Relaxed structures from a DFT study of Mo on Ga's site in GaAl7N8 (Cm)

They can include metastable forms and reference structures, such as a clean host or a free molecule. Learned potentials proposed many of the starting structures, and made any amorphous part.

A periodic cell (Al56Ga7MoN64, charge +3), relaxed in r2SCAN:
128
Lattice="-10.0192 -6.2314 0.0014 10.0192 -6.2314 -0.0014 -0.0004 -6.2314 10.7936" pbc="T T T"
N -1.897 -9.346 0.002
Mo -9.961 -6.232 0.001
N -6.935 -6.232 0.004
Al -4.976 -6.231 0
N 3.107 -6.231 0.002
Al 5 -6.231 -0.001
N -1.897 -3.116 0.002
N 0.605 -10.922 0.896
Al 2.625 -10.889 0.92
Al -7.394 -7.806 0.922
N -4.412 -7.763 0.925
Al -2.513 -7.779 0.918
N 0.615 -7.822 0.929
Al 2.511 -7.775 0.914
N 5.642 -7.744 0.918
N -4.413 -4.699 0.925
Al -2.513 -4.684 0.918
Al 2.511 -4.688 0.914
N 5.643 -4.718 0.917
N 0.615 -4.641 0.929
N 0.605 -1.542 0.898
Al -2.521 -10.83 0.952
Al 7.498 -7.865 0.951
Al -5.007 -10.911 2.711
N -1.883 -10.903 2.702
N 3.111 -10.909 2.707
Al 5.026 -10.905 2.717
N -6.909 -7.786 2.709
Al -4.993 -7.789 2.719
N -1.9 -7.795 2.701
Al -0.002 -7.782 2.708
N 3.119 -7.784 2.696
Al 5.012 -7.783 2.71
N 8.136 -7.792 2.701
N -1.9 -4.668 2.7
Al -0.002 -4.681 2.708
N 3.119 -4.679 2.696
Al -0.011 -14.03 2.795
Al -0.01 -10.896 2.794
Al -2.497 -12.463 3.614
N 0.604 -12.463 3.599
Al 2.516 -12.463 3.61
Al -7.48 -9.359 3.606
N -4.412 -9.351 3.598
Al 7.503 -9.359 3.606
Al -2.516 -9.335 3.607
N 0.639 -9.341 3.553
Al 2.539 -9.336 3.604
N 5.607 -9.343 3.597
N -4.381 -6.231 3.566
Al -2.486 -6.231 3.603
N 0.598 -6.231 3.596
Al 2.504 -6.231 3.593
N 5.643 -6.231 3.558
N 0.638 -3.123 3.553
Ga -5.006 -12.462 5.397
N -1.89 -12.463 5.398
Al 0.011 -12.462 5.419
N 3.059 -12.463 5.399
Ga 5.012 -12.462 5.402
Ga -10.016 -9.345 5.399
N -6.905 -9.345 5.401
Al -4.999 -9.347 5.402
N -1.944 -9.349 5.396
Ga 0.004 -9.349 5.397
N 3.114 -9.349 5.4
Al 5.02 -9.346 5.401
N 8.075 -9.346 5.395
N -1.895 -6.231 5.403
Al 0.008 -6.231 5.389
N 3.061 -6.231 5.392
Al -2.499 -14.015 6.302
N 0.623 -13.993 6.32
Al 2.519 -14.023 6.303
Al -7.493 -10.901 6.29
N -4.389 -10.872 6.319
Al -2.499 -10.91 6.301
N 0.623 -10.932 6.32
Al 2.519 -10.902 6.303
N 5.631 -10.873 6.324
Al 7.515 -10.906 6.285
N -4.389 -7.821 6.325
Al -2.505 -7.788 6.286
Al 2.526 -7.793 6.289
N 5.63 -7.821 6.317
N 0.629 -7.75 6.319
N 0.629 -4.713 6.319
Al -0.013 -17.063 8.045
Al -0.014 -7.863 8.045
N -1.897 -14.017 8.1
Al 0.001 -14.002 8.087
N 3.116 -14.019 8.1
N -6.911 -10.894 8.098
Al -4.995 -10.896 8.088
N -1.896 -10.908 8.1
Al 0.001 -10.924 8.088
N 3.116 -10.906 8.101
Al 5.01 -10.902 8.093
N 8.133 -10.907 8.099
Al -5.009 -7.792 8.094
N -1.886 -7.787 8.101
N 3.108 -7.8 8.097
Al 5.024 -7.798 8.086
Al 7.485 -12.463 8.903
Al -2.5 -15.567 8.986
N 0.597 -15.576 8.995
Al 2.509 -15.564 8.983
Al -7.378 -12.462 8.971
N -4.434 -12.463 8.992
Al -2.518 -12.463 8.985
N 0.624 -12.463 8.964
Al 2.52 -12.463 8.993
N 5.622 -12.463 9.006
Al -2.501 -9.358 8.986
Al 2.509 -9.361 8.983
N 5.633 -9.35 8.958
N -4.386 -9.343 8.959
N 0.597 -9.349 8.995
N 0.614 -6.231 9.011
N 3.045 -15.571 10.792
Ga 5.012 -15.568 10.783
Al -0.017 -15.495 10.756
N -1.968 -12.463 10.791
Ga -0.013 -12.463 10.79
N 8.206 -12.463 10.791
Al -0.017 -9.431 10.757
N 3.045 -9.354 10.792
Ga 5.012 -9.357 10.783

A periodic cell (Al56Ga7MoN64, charge +1, atomic moments summing to 1.8 μB), relaxed in r2SCAN:
128
Lattice="-10.0192 -6.2314 0.0014 10.0192 -6.2314 -0.0014 -0.0004 -6.2314 10.7936" pbc="T T T"
N -1.905 -9.343 0.002
N -6.987 -6.232 0.002
Al -5.025 -6.231 0.001
N 3.111 -6.232 -0.001
Al 5.013 -6.231 0.001
N -1.905 -3.12 0.002
Al -2.496 -10.892 0.915
Al 2.552 -10.87 0.928
Al -7.467 -7.825 0.929
N -4.418 -7.754 0.921
Al -2.517 -7.787 0.91
N 0.616 -7.807 0.926
Al 2.509 -7.776 0.908
N 5.637 -7.751 0.921
Al 7.523 -7.803 0.913
N -4.418 -4.708 0.921
Al -2.517 -4.676 0.91
N 0.616 -4.656 0.927
Al 2.509 -4.687 0.908
N 5.637 -4.711 0.92
N 0.632 -10.811 0.96
N 0.632 -1.653 0.96
Al -5.003 -10.908 2.703
N -1.894 -10.901 2.704
N 3.114 -10.908 2.711
Al 5.015 -10.907 2.709
N -6.905 -7.787 2.712
Al -5.004 -7.787 2.711
N -1.904 -7.793 2.7
Al -0.002 -7.785 2.703
N 3.116 -7.785 2.698
Al 5.016 -7.785 2.702
N 8.125 -7.794 2.703
N -1.904 -4.67 2.7
Al -0.002 -4.678 2.703
N 3.116 -4.678 2.698
Al -0.009 -14.041 2.752
Al -0.009 -10.885 2.752
Al -2.492 -12.463 3.602
N 0.593 -12.463 3.595
Al 2.501 -12.463 3.6
Al -7.491 -9.356 3.604
Al 7.5 -9.351 3.595
N -4.419 -9.347 3.597
Al -2.519 -9.344 3.596
N 0.63 -9.336 3.567
Al 2.527 -9.34 3.603
N 5.601 -9.347 3.596
N -4.385 -6.231 3.564
Al -2.49 -6.231 3.601
N 0.592 -6.232 3.596
Al 2.498 -6.232 3.591
N 5.637 -6.231 3.559
N 0.63 -3.127 3.567
N -1.902 -12.463 5.399
Al 0.002 -12.462 5.406
N 3.049 -12.463 5.396
Ga 5.004 -12.462 5.398
N 3.109 -9.351 5.399
N -6.911 -9.344 5.401
Al -5.005 -9.347 5.399
N -1.959 -9.347 5.395
Ga -0.007 -9.349 5.396
Al 5.014 -9.346 5.397
N 8.06 -9.347 5.393
Ga 10.012 -9.345 5.395
N -1.902 -6.231 5.402
Al 0.004 -6.231 5.391
N 3.053 -6.231 5.393
Ga 5.007 -6.231 5.394
Al -2.504 -14.017 6.302
N 0.613 -13.989 6.322
Al 2.509 -14.023 6.305
Al -7.506 -10.898 6.293
N -4.396 -10.872 6.32
Al -2.504 -10.909 6.302
N 0.613 -10.936 6.322
Al 2.509 -10.903 6.305
N 5.621 -10.872 6.32
Al 7.51 -10.908 6.297
N -4.398 -7.821 6.321
Al -2.509 -7.786 6.297
N 0.62 -7.759 6.306
Al 2.513 -7.796 6.292
N 5.623 -7.82 6.318
N 0.619 -4.703 6.306
Al -0.01 -17.104 8.055
N -1.904 -14.016 8.099
Al -0.004 -14.012 8.097
N 3.112 -14.022 8.099
N -6.905 -10.892 8.092
Al -5.004 -10.897 8.093
N -1.904 -10.91 8.099
Al -0.004 -10.913 8.097
N 3.112 -10.904 8.099
Al 5.012 -10.904 8.097
N 8.123 -10.908 8.095
Al -5.007 -7.789 8.099
N -1.896 -7.787 8.096
Al -0.011 -7.822 8.054
N 3.114 -7.803 8.09
Al 5.016 -7.797 8.092
Al -7.452 -12.463 8.949
N 0.645 -6.231 8.881
Al -2.493 -15.576 8.991
N 0.591 -15.582 8.997
Al 2.501 -15.572 8.988
N -4.439 -12.463 8.999
Al -2.524 -12.463 8.991
N 0.622 -12.463 8.96
Al 2.52 -12.463 8.993
N 5.611 -12.463 8.998
Al 7.508 -12.463 8.977
Al 2.501 -9.354 8.988
N -4.384 -9.345 8.957
Al -2.493 -9.35 8.991
N 0.591 -9.343 8.997
N 5.635 -9.349 8.956
N 3.057 -15.567 10.789
Ga 5.014 -15.567 10.788
Al -0.011 -15.525 10.789
Mo -9.874 -12.464 10.789
N -1.971 -12.463 10.792
Ga -0.016 -12.463 10.791
N 8.114 -12.463 10.791
Al -0.011 -9.401 10.789
N 3.057 -9.36 10.789
Ga 5.014 -9.357 10.787

A periodic cell (Al56Ga7MoN64, charge -1, atomic moments summing to 3.1 μB), relaxed in r2SCAN:
128
Lattice="-10.0192 -6.2314 0.0014 10.0192 -6.2314 -0.0014 -0.0004 -6.2314 10.7936" pbc="T T T"
Al 0.002 -9.38 0.002
N -1.916 -9.342 0.006
Al -5.032 -6.233 0.002
Ga -0.008 -6.23 0.001
N 3.109 -6.232 0.001
Al 5.027 -6.232 0.001
N 7.932 -6.236 0.006
N -1.921 -3.127 0.008
Al -2.509 -10.899 0.911
Al 2.502 -10.886 0.929
Al -7.506 -7.813 0.938
N -4.406 -7.751 0.922
Al -2.507 -7.793 0.904
N 0.602 -7.813 0.913
Al 2.495 -7.788 0.902
N 5.604 -7.769 0.932
Al 7.503 -7.802 0.911
N -4.408 -4.715 0.922
Al -2.509 -4.675 0.906
Al 2.493 -4.677 0.902
N 5.609 -4.697 0.931
N 0.601 -4.647 0.913
N 0.665 -10.766 1.024
N 0.67 -1.704 1.047
Al -0.001 -14.029 2.735
N -1.905 -10.902 2.71
Al 0.002 -10.9 2.72
N 3.13 -10.912 2.718
N -6.884 -7.785 2.724
Al -4.997 -7.786 2.709
N -1.903 -7.796 2.699
Al 0.004 -7.797 2.697
N 3.099 -7.789 2.703
Al 4.998 -7.791 2.703
N 8.112 -7.796 2.71
Al -5.001 -4.679 2.707
N -1.903 -4.668 2.7
Al 0.003 -4.665 2.696
N 3.1 -4.676 2.703
Al 5 -4.673 2.702
Al -2.497 -12.464 3.595
N 0.595 -12.463 3.621
Al 2.496 -12.463 3.597
Al -2.513 -9.351 3.594
Al 2.508 -9.352 3.601
Al -7.509 -9.344 3.604
N -4.417 -9.349 3.598
N 0.616 -9.34 3.586
N 5.599 -9.348 3.597
Al 7.503 -9.346 3.594
N -4.369 -6.232 3.564
Al -2.474 -6.232 3.599
N 0.582 -6.231 3.598
Al 2.482 -6.232 3.593
N 5.622 -6.232 3.561
N 0.617 -3.125 3.591
N -1.905 -12.463 5.4
Al 0.003 -12.461 5.406
N 3.054 -12.463 5.399
N -1.965 -9.35 5.395
N 3.107 -9.351 5.4
N -6.911 -9.343 5.402
Al -5.007 -9.348 5.396
Ga -0.01 -9.346 5.403
Al 5.011 -9.346 5.396
N 8.052 -9.345 5.394
Ga 10.007 -9.344 5.402
Ga -5.014 -6.231 5.394
N -1.905 -6.231 5.4
Al 0.006 -6.231 5.412
N 3.042 -6.231 5.398
Ga 4.997 -6.231 5.398
Al -2.502 -14.017 6.301
N 0.609 -13.984 6.325
Al 2.503 -14.022 6.305
Al -7.525 -10.894 6.304
N -4.39 -10.873 6.316
Al -2.5 -10.908 6.301
N 0.61 -10.94 6.324
Al 2.503 -10.903 6.305
N 5.618 -10.871 6.314
Al 7.513 -10.908 6.298
N -4.401 -7.822 6.314
Al -2.505 -7.787 6.299
N 0.604 -7.776 6.311
Al 2.493 -7.799 6.304
N 5.627 -7.82 6.314
N 0.605 -4.682 6.304
Al -0.006 -17.12 8.099
N -1.902 -14.015 8.098
Al 0.003 -14.013 8.102
N 3.114 -14.023 8.094
N -6.874 -10.879 8.083
Al -4.992 -10.892 8.094
N -1.901 -10.911 8.099
Al 0.005 -10.911 8.101
N 3.114 -10.903 8.094
Al 5.011 -10.905 8.095
N 8.106 -10.905 8.082
Al -5.008 -7.79 8.095
N -1.915 -7.79 8.082
Al -0.007 -7.794 8.115
N 3.141 -7.812 8.083
Al 5.025 -7.801 8.092
N 0.735 -6.215 8.714
Al -7.448 -12.459 8.937
Al -2.482 -15.586 8.997
N 0.602 -15.558 8.985
Al 2.499 -15.577 8.988
N -4.427 -12.463 8.996
Al -2.519 -12.463 8.993
N 0.625 -12.463 8.958
Al 2.524 -12.463 8.993
N 5.587 -12.463 8.98
Al 7.502 -12.464 8.988
N 0.607 -9.37 8.983
N 5.642 -9.351 8.955
N -4.376 -9.342 8.957
Al -2.483 -9.339 8.997
Al 2.5 -9.349 8.988
Mo 0.01 -6.272 10.647
N 3.061 -15.575 10.785
N -6.962 -12.467 10.788
N -1.969 -12.465 10.79
N 3.061 -9.353 10.788
Ga 5.005 -9.35 10.79
Ga -5.016 -9.348 10.79
Al -0.003 -9.309 10.791

A periodic cell (Al56Ga7MoN64, charge -2, atomic moments summing to 3.7 μB), relaxed in r2SCAN:
128
Lattice="-10.0192 -6.2314 0.0014 10.0192 -6.2314 -0.0014 -0.0004 -6.2314 10.7936" pbc="T T T"
Al 0.014 -9.392 0
N -1.909 -9.332 0.008
N -6.861 -6.232 0.002
Al -4.974 -6.231 0.005
N -1.947 -6.232 -0.001
Ga 0.013 -6.231 -0.001
N 3.145 -6.232 0.005
Al 5.112 -6.232 0.002
N -1.909 -3.131 0.008
Al 0.014 -3.071 0
Al -2.527 -10.888 0.917
Al 2.544 -10.905 0.912
Al -7.476 -7.79 0.913
N -4.375 -7.751 0.931
Al -2.484 -7.789 0.91
N 0.624 -7.814 0.908
Al 2.524 -7.79 0.897
Al 7.492 -7.806 0.915
N -4.375 -4.711 0.93
Al -2.484 -4.673 0.91
Al 2.524 -4.673 0.896
N 0.624 -4.648 0.909
N 0.737 -10.735 1.011
N 5.585 -7.799 0.953
N 5.585 -4.664 0.953
N 0.737 -1.727 1.011
Al 0.001 -13.994 2.67
Al -5.024 -10.899 2.713
N -1.913 -10.893 2.716
Al 0.001 -10.931 2.67
N 3.152 -10.915 2.719
N -6.867 -7.78 2.72
Al -4.984 -7.785 2.709
N -1.883 -7.794 2.705
Al 0.023 -7.805 2.691
N 3.097 -7.79 2.712
Al 4.995 -7.796 2.713
N 8.106 -7.802 2.715
Al -4.984 -4.678 2.709
N -1.884 -4.67 2.705
Al 0.023 -4.658 2.691
N 3.097 -4.673 2.712
Al -2.492 -12.463 3.591
N 0.61 -12.463 3.621
Al 2.506 -12.463 3.592
N 0.616 -9.358 3.576
Al 2.508 -9.362 3.593
Al -7.512 -9.333 3.594
N -4.414 -9.346 3.609
Al -2.509 -9.346 3.596
N 5.606 -9.348 3.608
Al 7.51 -9.349 3.595
N -4.357 -6.231 3.566
Al -2.463 -6.232 3.598
N 0.59 -6.232 3.599
Al 2.489 -6.231 3.6
N 5.624 -6.231 3.564
N 0.616 -3.105 3.576
N -1.901 -12.463 5.399
Al 0.009 -12.463 5.398
N 3.058 -12.463 5.4
N -6.916 -9.352 5.4
Al -5.011 -9.348 5.398
N -1.96 -9.348 5.395
Ga -0.003 -9.346 5.398
N 3.103 -9.342 5.399
Al 5.008 -9.346 5.397
N 8.059 -9.347 5.394
Ga 10.016 -9.348 5.397
Ga -5.01 -6.231 5.391
N -1.896 -6.232 5.4
Al 0.015 -6.231 5.413
N 3.048 -6.231 5.405
Ga 5.002 -6.231 5.4
Al -2.49 -14.019 6.304
N 0.616 -13.984 6.322
Al 2.507 -14.026 6.301
Al -7.525 -10.902 6.32
N -4.383 -10.872 6.315
Al -2.49 -10.907 6.304
N 0.616 -10.941 6.322
Al 2.507 -10.899 6.301
N 5.622 -10.869 6.308
Al 7.517 -10.906 6.296
N -4.398 -7.825 6.309
Al -2.502 -7.788 6.297
N 0.604 -7.771 6.323
Al 2.494 -7.792 6.319
N 5.636 -7.821 6.313
N 0.605 -4.691 6.323
Al 0.005 -17.157 8.144
Al -4.979 -14.029 8.098
N -1.884 -14.017 8.097
Al 0.02 -14.018 8.103
N 3.111 -14.029 8.088
N -6.86 -10.888 8.091
Al -4.979 -10.896 8.098
N -1.884 -10.909 8.097
Al 0.021 -10.907 8.103
N 3.111 -10.897 8.089
Al 5.006 -10.898 8.085
N 8.109 -10.906 8.074
Al -5.014 -7.796 8.087
N -1.91 -7.789 8.076
Al 0.005 -7.769 8.144
N 3.159 -7.806 8.09
N 0.761 -6.232 8.787
N 5.558 -12.463 8.941
Al -2.47 -15.588 8.998
N 0.613 -15.563 8.986
Al 2.509 -15.586 8.988
Al -7.451 -12.463 8.985
N -4.392 -12.463 8.991
Al -2.49 -12.463 8.993
N 0.647 -12.463 8.955
Al 2.552 -12.463 9.002
Al 7.478 -12.463 8.967
N 0.613 -9.363 8.986
N 5.655 -9.353 8.951
N -4.364 -9.341 8.952
Al -2.47 -9.338 8.998
Al 2.509 -9.34 8.988
Ga -5.004 -15.567 10.788
N 3.082 -15.578 10.776
N 7.665 -12.463 10.787
Mo 9.806 -12.463 10.783
Ga -5.004 -9.358 10.788
N 3.082 -9.348 10.776

A periodic cell (Al56Ga7MoN64, atomic moments summing to 2.5 μB), relaxed in r2SCAN:
128
Lattice="-10.0192 -6.2314 0.0014 10.0192 -6.2314 -0.0014 -0.0004 -6.2314 10.7936" pbc="T T T"
N -1.905 -9.343 0.003
Al 0 -9.314 0.011
Ga -0.011 -6.229 0
N 3.116 -6.231 -0.001
N -1.906 -3.119 0.003
Al 0.001 -3.139 0.005
Al -2.492 -10.904 0.912
Al 2.529 -10.87 0.936
Al -7.485 -7.824 0.934
N -4.415 -7.75 0.919
Al -2.514 -7.789 0.906
N 0.616 -7.8 0.925
Al 2.508 -7.778 0.906
N 5.632 -7.755 0.923
Al 7.53 -7.786 0.907
N -4.415 -4.711 0.918
Al -2.513 -4.672 0.905
N 0.615 -4.656 0.922
Al 2.507 -4.684 0.904
N 5.631 -4.705 0.923
N 0.655 -10.762 1.012
N 0.661 -1.694 1.004
Al -0.006 -14.014 2.725
N -1.905 -10.901 2.71
Al -0.008 -10.908 2.731
N 3.127 -10.91 2.717
N -6.891 -7.785 2.717
Al -5 -7.785 2.709
N -1.904 -7.795 2.698
Al 0.001 -7.795 2.703
N 3.11 -7.788 2.7
Al 5.012 -7.787 2.699
N 8.116 -7.792 2.705
Al -5 -4.676 2.709
N -1.904 -4.668 2.697
Al 0.001 -4.667 2.701
N 3.109 -4.676 2.699
Al 5.011 -4.675 2.699
Al -2.495 -12.463 3.598
N 0.6 -12.462 3.621
Al 2.5 -12.463 3.601
Al -7.504 -9.347 3.602
N -4.418 -9.347 3.596
Al -2.517 -9.348 3.594
N 0.62 -9.344 3.577
Al 2.515 -9.348 3.602
N 5.602 -9.347 3.595
Al 7.503 -9.345 3.59
N -4.375 -6.231 3.563
Al -2.481 -6.231 3.598
N 0.587 -6.23 3.593
Al 2.491 -6.231 3.591
N 5.628 -6.231 3.561
N 0.62 -3.116 3.572
N -1.905 -12.464 5.401
Al 0.002 -12.464 5.41
N 3.054 -12.464 5.4
Ga 5.005 -12.462 5.394
N -1.965 -9.352 5.394
Ga -0.011 -9.356 5.392
N 3.108 -9.353 5.399
N -6.911 -9.342 5.399
Al -5.007 -9.348 5.395
Al 5.013 -9.346 5.394
N 8.056 -9.344 5.391
Ga 10.01 -9.339 5.387
N -1.903 -6.232 5.399
Al 0.006 -6.233 5.394
N 3.047 -6.233 5.395
Ga 5.001 -6.231 5.394
Al -2.506 -14.017 6.302
N 0.61 -13.989 6.328
Al 2.505 -14.023 6.306
Al -7.516 -10.896 6.293
N -4.398 -10.873 6.319
Al -2.507 -10.91 6.302
N 0.61 -10.939 6.327
Al 2.504 -10.904 6.305
N 5.62 -10.871 6.316
Al 7.511 -10.906 6.293
N -4.401 -7.822 6.317
Al -2.509 -7.789 6.294
N 0.612 -7.775 6.291
Al 2.502 -7.8 6.293
N 5.622 -7.821 6.317
N 0.613 -4.689 6.288
Al -0.009 -4.657 8.047
N -1.904 -14.016 8.099
Al -0.002 -14.018 8.102
N 3.109 -14.026 8.098
N -6.902 -10.891 8.088
Al -5.007 -10.897 8.094
N -1.905 -10.913 8.099
Al -0.002 -10.913 8.102
N 3.11 -10.903 8.098
Al 5.009 -10.904 8.094
N 8.117 -10.905 8.084
Al -5.01 -7.792 8.095
N -1.905 -7.793 8.084
Al -0.011 -7.812 8.051
N 3.119 -7.807 8.086
Al 5.014 -7.799 8.092
N 0.651 -6.237 8.782
Al -7.483 -12.465 8.935
Al -2.487 -15.582 8.992
N 0.587 -15.585 8.996
Al 2.496 -15.578 8.991
N -4.438 -12.463 8.997
Al -2.525 -12.464 8.993
N 0.623 -12.465 8.961
Al 2.521 -12.464 8.994
N 5.599 -12.463 8.985
Al 7.504 -12.465 8.969
Al 2.497 -9.351 8.989
N -4.383 -9.346 8.956
Al -2.489 -9.346 8.992
N 0.59 -9.348 8.992
N 5.638 -9.35 8.954
N 3.061 -15.567 10.789
Ga 5.012 -15.568 10.788
Mo -9.9 -12.46 10.773
N -6.996 -12.462 10.788
Al -5.039 -12.462 10.792
N -1.967 -12.463 10.791
Al 5.024 -12.462 10.791
N 8.046 -12.459 10.769
N 3.064 -9.359 10.787
Ga 5.013 -9.356 10.787

A periodic cell (Al56Ga7MoN64, charge +2, atomic moments summing to 0.9 μB), relaxed in r2SCAN:
128
Lattice="-10.0192 -6.2314 0.0014 10.0192 -6.2314 -0.0014 -0.0004 -6.2314 10.7936" pbc="T T T"
N -1.907 -9.339 0.004
Mo -9.92 -6.215 0.017
N -6.959 -6.229 0.007
Al -5.001 -6.23 0.002
N 3.108 -6.231 0.001
Al 5.006 -6.23 0
N 8.158 -6.224 0.007
N -1.91 -3.118 0.004
Al -2.51 -10.858 0.937
N 0.589 -10.852 0.924
Al 2.583 -10.881 0.923
Al -7.436 -7.812 0.925
N -4.417 -7.758 0.925
Al -2.518 -7.779 0.914
N 0.613 -7.813 0.928
Al 2.508 -7.775 0.912
Al 7.515 -7.825 0.936
N 5.64 -7.747 0.92
N -4.418 -4.702 0.925
Al -2.519 -4.679 0.913
Al 2.508 -4.685 0.911
N 5.639 -4.713 0.92
N 0.613 -4.647 0.927
N 0.619 -1.607 0.898
Al -5.006 -10.91 2.707
N -1.891 -10.898 2.708
N 3.109 -10.907 2.707
Al 5.019 -10.903 2.715
N -6.906 -7.786 2.71
Al -4.999 -7.789 2.716
N -1.904 -7.792 2.7
Al -0.005 -7.783 2.707
N 3.115 -7.785 2.699
Al 5.013 -7.784 2.705
N 8.134 -7.795 2.704
N -1.903 -4.67 2.699
Al -0.004 -4.68 2.705
N 3.116 -4.679 2.698
Al -0.005 -14.036 2.76
Al -0.012 -10.89 2.779
Al -2.49 -12.463 3.609
N 0.599 -12.466 3.59
Al 2.508 -12.464 3.604
Al -7.484 -9.356 3.605
N -4.413 -9.351 3.598
Al 7.506 -9.356 3.602
Al -2.515 -9.336 3.606
N 0.634 -9.337 3.561
Al 2.532 -9.338 3.606
N 5.607 -9.342 3.596
N -4.385 -6.23 3.564
Al -2.489 -6.23 3.601
N 0.595 -6.231 3.597
Al 2.501 -6.231 3.595
N 5.643 -6.231 3.558
N 0.637 -3.125 3.555
N -1.894 -12.463 5.4
Al 0.009 -12.465 5.408
N 3.056 -12.463 5.397
Ga 5.009 -12.462 5.401
N -6.905 -9.347 5.401
Al -5 -9.346 5.401
N -1.95 -9.347 5.4
Ga 0 -9.347 5.4
N 3.114 -9.348 5.401
Al 5.02 -9.348 5.4
N 8.071 -9.348 5.396
N -1.899 -6.232 5.4
Al 0.005 -6.233 5.392
N 3.058 -6.233 5.394
Ga 5.011 -6.232 5.395
Ga 0.002 -3.118 5.396
Al -2.499 -14.017 6.302
N 0.619 -13.993 6.317
Al 2.515 -14.025 6.302
Al -7.498 -10.901 6.295
N -4.392 -10.873 6.319
Al -2.501 -10.909 6.303
N 0.618 -10.937 6.317
Al 2.514 -10.902 6.302
N 5.63 -10.874 6.324
Al 7.518 -10.909 6.293
N -4.392 -7.82 6.324
Al -2.505 -7.785 6.296
N 0.623 -7.755 6.316
Al 2.518 -7.795 6.295
N 5.629 -7.822 6.317
N 0.625 -4.712 6.316
Al -0.006 -17.099 8.06
N -1.899 -14.015 8.1
Al 0 -14.011 8.087
N 3.114 -14.022 8.099
N -6.904 -10.894 8.096
Al -4.998 -10.897 8.091
N -1.901 -10.911 8.1
Al -0.002 -10.92 8.088
N 3.114 -10.905 8.099
Al 5.012 -10.906 8.096
N 8.132 -10.907 8.099
Al -5.007 -7.788 8.097
N -1.896 -7.787 8.103
Al -0.016 -7.839 8.057
N 3.116 -7.802 8.095
Al 5.022 -7.798 8.089
Al 7.505 -12.457 8.95
Al -2.495 -15.571 8.988
N 0.592 -15.581 8.992
Al 2.502 -15.57 8.983
Al -7.421 -12.463 8.964
N -4.437 -12.463 8.997
Al -2.523 -12.463 8.988
N 0.622 -12.466 8.96
Al 2.519 -12.463 8.992
N 5.62 -12.462 9.004
Al -2.5 -9.355 8.99
N 0.589 -9.354 8.992
Al 2.499 -9.357 8.984
N 5.635 -9.351 8.957
N -4.389 -9.343 8.96
N 0.645 -6.253 8.959
N 3.045 -15.569 10.791
Ga 5.01 -15.567 10.788
Al -0.02 -15.503 10.764
N -1.969 -12.461 10.791
Ga -0.015 -12.461 10.79
Al -0.022 -9.414 10.767
N 3.05 -9.356 10.789
Ga 5.011 -9.356 10.785

A periodic cell (Al28Ga3MoN32, charge +3), relaxed in HSE06:
64
Lattice="-5.0094 -6.2314 -5.3961 5.0094 -6.2314 5.3961 -5.0098 -6.2314 5.3975" pbc="T T T"
Al -5.03 -7.79 -2.614
N -4.384 -9.346 -1.844
Al -2.493 -9.342 -1.807
N -4.412 -6.23 -1.804
Al -2.502 -6.23 -1.8
Al -2.493 -3.117 -1.806
N -6.929 -12.461 0.002
N -6.966 -9.347 -0.001
Ga -5.007 -9.343 -0.01
N -1.901 -9.343 -0.002
N -1.949 -6.23 -0.006
Ga -0.004 -6.23 -0.001
N -1.901 -3.116 -0.002
Al -7.411 -10.893 0.912
N -4.388 -10.938 0.911
N 0.588 -10.93 0.879
Al -2.523 -10.825 0.946
N -4.394 -7.755 0.919
Al -2.5 -7.774 0.901
N 0.617 -7.822 0.926
Al -2.5 -4.685 0.901
N 0.617 -4.638 0.926
N 0.588 -1.53 0.879
N -6.911 -14.017 2.697
Al -5.001 -14.001 2.702
N -1.895 -14.023 2.701
N -6.911 -10.905 2.697
Al -5.001 -10.922 2.702
N -1.895 -10.899 2.701
Al -5.032 -7.86 2.654
N -1.906 -7.789 2.7
Al 0.003 -7.794 2.697
N -1.906 -4.67 2.7
Al 0.003 -4.665 2.697
Al -0.021 -10.901 2.782
Al 2.474 -6.23 3.504
N -4.414 -15.573 3.593
Al -2.51 -15.583 3.596
N -4.387 -12.461 3.564
Al -2.499 -12.461 3.606
N -4.415 -9.349 3.593
Al -2.51 -9.339 3.596
N 0.625 -9.345 3.552
N -4.411 -6.23 3.629
Al -2.389 -6.23 3.58
N 0.599 -6.23 3.6
Al -5.031 -15.498 5.357
N -1.901 -12.461 5.396
Al -0.001 -12.461 5.404
Al -5.031 -9.424 5.357
N -1.957 -9.344 5.395
Ga 0.002 -9.348 5.386
Mo -4.975 -6.229 5.392
Al 0.016 -6.23 5.393
N 3.19 -6.23 5.394
Al -2.501 -14.011 6.289
Al -2.501 -10.911 6.289
N 0.616 -10.936 6.315
Al 2.487 -7.866 6.343
Al -2.402 -7.798 6.309
N 0.622 -7.753 6.307
Al -0.023 -10.831 8.05
N -1.896 -14.016 8.097
N -1.896 -10.906 8.097
